Relaxed point defects in TaCuAg2Te4 (P-42m)

Each is one defect in a periodic cell, named by the atoms that it adds and removes. Nearby atoms may have rearranged, and its site needn't be the most stable one. Unless it was free, the lattice is the bulk crystal's, which may come from another functional.

One interstitial H atom (Ag12Cu6HTa6Te24, charge +1), loosely relaxed in r2SCAN:
49
Lattice="-6.3998 6.3998 6.0349 -6.3998 -6.3998 6.0349 12.7995 0 6.0349" pbc="T T T"
Te -1.482 -1.451 1.584
Cu -0.001 0.054 3.042
H 0.983 1.294 3.124
Te 1.503 -1.553 4.429
Te -1.596 1.5 4.472
Ag -0.035 -3.231 6.023
Ta -0.013 -0.023 6.038
Ag 3.193 -0.013 6.007
Ta 6.395 -0.01 6.022
Ag 9.579 0.029 6.019
Ag -6.387 3.195 6.046
Ag 0.007 3.171 6.006
Ag -3.243 -0.056 6.08
Te -4.766 -4.782 7.492
Te -7.965 -1.516 7.614
Te -1.521 -1.546 7.638
Te 4.864 -1.522 7.618
Te -4.899 1.506 7.648
Te 1.516 1.494 7.612
Te 7.905 1.523 7.627
Te -1.498 4.823 7.641
Cu -6.422 -0.038 9.044
Cu -0.005 -0.015 9.037
Cu 6.378 -0.003 9.034
Cu 0.005 6.371 9.045
Te -1.522 -4.897 10.447
Te 4.867 -4.89 10.43
Te 1.523 -1.528 10.447
Te -1.523 1.516 10.449
Te -4.875 -1.539 10.454
Te 7.893 -1.527 10.463
Te -7.95 1.479 10.467
Te 4.879 1.537 10.465
Te 1.532 4.866 10.472
Ag -0.004 -3.204 12.044
Ag 6.323 -3.18 12.039
Ag -9.559 -0.126 12.043
Ag -3.203 0.001 12.045
Ta 0.001 -0.005 12.041
Ag 3.186 0.009 12.032
Ta -6.399 -0.033 12.061
Ta 6.378 0.004 12.061
Ag -0.013 3.199 12.062
Te -1.528 -1.526 13.638
Te -4.893 1.499 13.649
Te 1.521 1.524 13.642
Cu -0.009 0.003 15.035
Te 1.491 -1.525 16.472
Ta -0.005 0.01 18.034

One interstitial H atom (Ag12Cu6HTa6Te24, charge -1), loosely relaxed in r2SCAN:
49
Lattice="-6.3998 6.3998 6.0349 -6.3998 -6.3998 6.0349 12.7995 0 6.0349" pbc="T T T"
Te -1.611 -1.549 1.667
Cu -0.038 0.027 3.033
Cu 6.408 -0.013 3.046
Te 1.503 -1.493 4.447
Te -1.546 1.533 4.47
Te 4.876 1.517 4.451
Ag 0.009 -3.195 6.045
Ta -0.012 0.008 6.049
Ag -3.221 -0.002 6.058
Ag 3.194 0.001 6.057
Ta 6.402 0.004 6.053
Ag 9.686 0.034 6.053
Ag -0.018 3.21 6.059
Ta -6.303 6.295 6.15
H -5.266 5.254 7.136
Te -7.938 -1.528 7.63
Te -1.527 -1.519 7.644
Te 4.879 -1.521 7.645
Te -4.906 1.518 7.647
Te 7.919 1.511 7.644
Te -1.536 4.905 7.645
Te 1.519 -4.886 7.652
Te -4.854 -4.798 7.704
Te 1.508 1.52 7.655
Cu -6.418 -0.02 9.06
Cu -0.006 -0.011 9.077
Cu 6.401 -0.01 9.075
Te 4.823 -4.827 10.414
Te -4.886 -1.52 10.488
Te 1.517 -1.525 10.498
Te 7.9 -1.538 10.506
Te -7.915 1.527 10.48
Te -1.529 1.524 10.485
Te 4.865 1.514 10.477
Te 1.544 4.898 10.511
Ag 6.367 -3.288 12.086
Ag -0.015 -3.199 12.1
Ag -9.615 0.032 12.062
Ta -6.408 0.006 12.081
Ag -3.202 -0.005 12.087
Ta -0.008 0.004 12.085
Ag 3.184 0.015 12.089
Ta 6.384 -0.006 12.082
Ag 0.011 3.205 12.081
Ag 6.372 3.206 12.067
Te -1.517 -1.5 13.695
Te 1.496 1.513 13.691
Cu -0.009 0.005 15.188
Te 1.56 -1.555 16.432

One interstitial H atom (Ag12Cu6HTa6Te24, atomic moments summing to 0.7 μB), loosely relaxed in r2SCAN:
49
Lattice="-6.3998 6.3998 6.0349 -6.3998 -6.3998 6.0349 12.7995 0 6.0349" pbc="T T T"
Te -1.453 -1.439 1.646
Cu 0.135 0.131 3.065
Te 1.572 -1.689 4.397
H 0.845 0.86 4.436
Te -1.699 1.56 4.405
Ta 0.044 0.04 5.882
Ag -0.023 -3.222 6.016
Ag 3.197 -0.068 5.967
Ag -3.233 -0.024 6.031
Ta 6.402 -0.005 5.997
Ag 9.613 -0.013 6.038
Ag -0.066 3.192 5.964
Te -4.822 -4.812 7.535
Te 1.533 1.527 7.537
Te -7.955 -1.517 7.587
Te -1.522 -1.522 7.571
Te 4.881 -1.52 7.603
Te -4.904 1.513 7.611
Te 7.911 1.535 7.588
Te -1.524 4.869 7.608
Cu 0.004 0.006 8.942
Cu -6.421 -0.021 9.013
Cu 6.384 0.028 9.011
Te -1.528 -4.905 10.426
Te 4.868 -4.895 10.442
Te -4.894 -1.545 10.417
Te 1.516 -1.511 10.399
Te 7.893 -1.505 10.425
Te -7.934 1.504 10.43
Te -1.517 1.516 10.403
Te 4.866 1.548 10.442
Te 1.539 4.875 10.451
Ta 6.424 -6.369 12.042
Ag -0.004 -3.199 12.002
Ag 6.368 -3.181 12.015
Ag -9.59 -0.024 12.026
Ta -6.403 -0.02 12.024
Ag -3.204 -0.005 11.995
Ta -0.002 -0.001 12.006
Ag 3.181 0.005 12.014
Ta 6.375 0.009 12.031
Ag -0.016 3.195 12.026
Ag 6.374 3.225 12.074
Te -1.527 -1.519 13.603
Te -4.875 1.497 13.625
Te 1.504 1.514 13.623
Cu -0.016 -0.01 15.043
Cu -6.39 -0.019 15.053
Te 1.501 -1.523 16.478
